Relaxed structures: MnFeGe

Films of MnFeGe were cut with (001) or (100) faces. Each has the bulk's composition, and bare surfaces. Indices refer to the conventional cell of the ordered crystal (Pnma). The in-plane lattice was held at the bulk's, and all atoms relaxed.

The (001) surface of MnFeGe (Pnma), 11.2 Å film, spin-polarized, relaxed in PBEsol:
18
Lattice="6.3759 0 0 0 3.1815 0 0 0 22.9891" pbc="T T F"
Ge 4.756 2.386 6.587
Mn 0.256 0.795 6.733
Fe 2.365 2.386 7.212
Fe 3.989 0.795 8.201
Ge 1.604 0.795 8.793
Mn 6.021 2.386 8.96
Mn 2.85 2.386 10.289
Ge 4.765 0.795 10.446
Fe 0.81 0.795 10.999
Fe 5.566 2.386 11.99
Ge 1.611 2.386 12.543
Mn 3.526 0.795 12.7
Mn 0.355 0.795 14.029
Ge 4.772 2.386 14.196
Fe 2.387 2.386 14.788
Fe 4.011 0.795 15.777
Mn 6.12 2.386 16.256
Ge 1.62 0.795 16.402

The (100) surface of MnFeGe (Pnma), 12.8 Å film, spin-polarized, relaxed in PBEsol:
24
Lattice="3.1815 0 0 0 7.4952 0 0 0 25.0354" pbc="T T F"
Mn 0.795 6.215 6.743
Fe 0.795 3.24 7.142
Ge 0.795 0.996 7.579
Ge 2.386 4.734 7.793
Fe 2.386 6.982 8.568
Mn 2.386 2.482 8.96
Mn 0.795 5.016 9.72
Fe 0.795 0.531 10.119
Ge 0.795 2.754 10.877
Ge 2.386 6.519 10.977
Fe 2.386 4.276 11.722
Mn 2.386 1.26 12.15
Mn 0.795 6.235 12.885
Fe 0.795 3.219 13.313
Ge 0.795 0.976 14.058
Ge 2.386 4.741 14.159
Fe 2.386 6.964 14.916
Mn 2.386 2.479 15.316
Mn 0.795 5.014 16.075
Fe 0.795 0.514 16.468
Ge 0.795 2.762 17.243
Ge 2.386 6.5 17.456
Fe 2.386 4.256 17.894
Mn 2.386 1.28 18.292
